Relaxed structures from a DFT study of the reaction Si-H* + SiMe3(NHSiMe3) → Si-SiMe3* + SiMe3(NH2) (ligand exchange on a hydrogen-ended surface) on Si(100)-(2×1), with one H on each dimer atom

They can include metastable forms, forms that only their symmetry keeps from distorting, and reference structures, such as a clean host or a free molecule. Many lattices were held, and may come from another functional. Learned potentials proposed many of the starting structures, and made any amorphous part.

A slab (3 C, 32 H and 57 Si atoms), relaxed in r2SCAN+rVV10 with the first 32 atoms held:
92
Lattice="10.8715 0 0 0 10.8715 0 0 0 30" pbc="T T F"
H 0.806 0.806 6.006
H 6.239 0.804 6
H 1.912 1.912 6.006
H 7.35 1.914 6
H 3.524 3.524 6.006
H 8.957 3.522 6
H 4.63 4.63 6.006
H 10.068 4.632 6
H 0.804 6.239 6
H 6.242 6.242 6.006
H 7.348 7.348 6.006
H 1.914 7.35 6
H 3.522 8.957 6
H 8.959 8.959 6.006
H 4.632 10.068 6
H 10.066 10.066 6.006
Si 0 0 6.928
Si 5.436 0 6.928
Si 2.718 2.718 6.928
Si 8.154 2.718 6.928
Si 0 5.436 6.928
Si 5.436 5.436 6.928
Si 2.718 8.154 6.928
Si 8.154 8.154 6.928
Si 4.077 1.359 8.287
Si 9.513 1.359 8.287
Si 1.359 4.077 8.287
Si 6.795 4.077 8.287
Si 4.077 6.795 8.287
Si 9.513 6.795 8.287
Si 1.359 9.513 8.287
Si 6.795 9.513 8.287
Si 8.132 0.022 9.642
Si 5.463 2.691 9.64
Si 10.848 2.742 9.645
Si 8.177 5.413 9.642
Si 2.695 5.459 9.641
Si 0.021 8.132 9.642
Si 5.412 8.177 9.645
Si 2.742 10.849 9.642
Si 1.358 1.356 10.916
Si 4.08 4.073 10.908
Si 6.797 6.796 10.917
Si 9.51 9.512 10.919
Si 6.798 1.357 11.084
Si 9.509 4.077 11.085
Si 1.357 6.796 11.08
Si 4.076 9.515 11.086
Si 10.868 0.001 12.233
Si 2.722 2.717 12.222
Si 5.437 5.43 12.222
Si 8.15 8.158 12.237
Si 8.157 2.712 12.489
Si 10.867 5.443 12.481
Si 2.71 8.157 12.482
Si 5.442 10.868 12.487
Si 9.585 1.268 13.732
Si 4.003 1.436 13.718
Si 1.436 4.003 13.705
Si 6.716 4.149 13.722
Si 4.151 6.716 13.704
Si 9.436 6.882 13.73
Si 6.884 9.444 13.737
Si 1.27 9.588 13.728
Si 2.215 0.504 14.931
Si 0.521 2.21 14.921
Si 4.912 3.237 14.935
Si 3.216 4.938 14.925
Si 7.646 5.939 14.934
Si 5.941 7.634 14.922
Si 10.342 8.683 14.958
Si 8.633 10.396 15.012
H 2.587 0.138 16.331
H 0.206 2.605 16.324
H 7.82 2.665 16.339
H 5.264 2.878 16.34
H 2.838 5.315 16.32
H 8.012 5.567 16.334
H 5.541 7.95 16.323
H 10.748 8.281 16.338
H 5.497 0.257 16.462
Si 7.905 0.295 17.137
C 8.163 2.148 17.24
C 6.074 10.813 17.337
H 9.213 2.405 17.39
H 5.878 9.751 17.498
H 7.591 2.551 18.084
H 5.688 0.494 18.201
H 9.947 10.515 18.405
H 8.738 9.229 18.463
C 8.876 10.314 18.493
H 8.546 10.668 19.476

A slab (3 C, 32 H and 57 Si atoms), relaxed in r2SCAN+rVV10 with the first 32 atoms held:
92
Lattice="10.8715 0 0 0 10.8715 0 0 0 30" pbc="T T F"
H 0.806 0.806 6.006
H 6.239 0.804 6
H 1.912 1.912 6.006
H 7.35 1.914 6
H 3.524 3.524 6.006
H 8.957 3.522 6
H 4.63 4.63 6.006
H 10.068 4.632 6
H 0.804 6.239 6
H 6.242 6.242 6.006
H 7.348 7.348 6.006
H 1.914 7.35 6
H 3.522 8.957 6
H 8.959 8.959 6.006
H 4.632 10.068 6
H 10.066 10.066 6.006
Si 0 0 6.928
Si 5.436 0 6.928
Si 2.718 2.718 6.928
Si 8.154 2.718 6.928
Si 0 5.436 6.928
Si 5.436 5.436 6.928
Si 2.718 8.154 6.928
Si 8.154 8.154 6.928
Si 4.077 1.359 8.287
Si 9.513 1.359 8.287
Si 1.359 4.077 8.287
Si 6.795 4.077 8.287
Si 4.077 6.795 8.287
Si 9.513 6.795 8.287
Si 1.359 9.513 8.287
Si 6.795 9.513 8.287
Si 8.131 0.023 9.643
Si 5.463 2.691 9.641
Si 10.846 2.742 9.642
Si 8.176 5.414 9.644
Si 2.695 5.459 9.641
Si 0.02 8.133 9.642
Si 5.414 8.176 9.643
Si 2.744 10.848 9.641
Si 1.359 1.358 10.908
Si 4.08 4.075 10.909
Si 6.797 6.798 10.92
Si 9.509 9.512 10.92
Si 6.799 1.359 11.087
Si 9.506 4.073 11.084
Si 1.357 6.796 11.078
Si 4.082 9.515 11.083
Si 0.002 0.002 12.226
Si 2.718 2.717 12.217
Si 5.439 5.428 12.226
Si 8.147 8.162 12.242
Si 8.156 2.711 12.497
Si 10.863 5.438 12.474
Si 2.717 8.156 12.473
Si 5.446 10.869 12.49
Si 9.591 1.263 13.731
Si 3.998 1.435 13.708
Si 1.432 4.003 13.7
Si 6.712 4.148 13.734
Si 4.153 6.72 13.703
Si 9.431 6.87 13.72
Si 1.28 9.585 13.714
Si 6.885 9.45 13.754
Si 2.216 0.5 14.925
Si 0.524 2.208 14.919
Si 4.891 3.238 14.928
Si 3.206 4.945 14.918
Si 7.641 5.943 14.943
Si 5.934 7.642 14.933
Si 10.361 8.661 14.932
Si 8.665 10.377 15.013
H 2.594 0.132 16.324
H 0.204 2.597 16.324
H 5.203 2.87 16.339
H 2.828 5.318 16.314
H 8.017 5.575 16.341
H 5.52 7.979 16.326
H 10.772 8.253 16.308
H 7.292 2.403 16.536
H 8.986 2.594 16.995
Si 8.277 0.218 17.237
C 8.056 2.078 17.246
H 5.859 10.503 17.361
H 10.699 0.186 17.83
H 6.85 9.188 17.999
C 6.75 10.275 17.952
H 7.744 2.413 18.242
C 9.782 10.647 18.263
H 9.911 9.565 18.354
H 6.58 10.642 18.971
H 9.676 0.19 19.272

A free molecule (3 C, 11 H, 1 N and 1 Si atoms), relaxed in r2SCAN+rVV10:
16
pbc="F F F"
H -2.338 0.511 -0.801
C 0.201 -0.993 -1.526
Si -0.115 0.087 -0.038
C 1.263 1.319 0.22
C -0.239 -0.994 1.488
N -1.552 0.986 -0.382
H -0.612 -1.709 -1.682
H 1.123 -1.569 -1.406
H 0.297 -0.392 -2.434
H 1.431 1.919 -0.679
H 1.027 2.009 1.037
H 2.203 0.823 0.479
H 0.693 -1.535 1.678
H -1.039 -1.735 1.386
H -0.457 -0.396 2.378
H -1.887 1.668 0.283
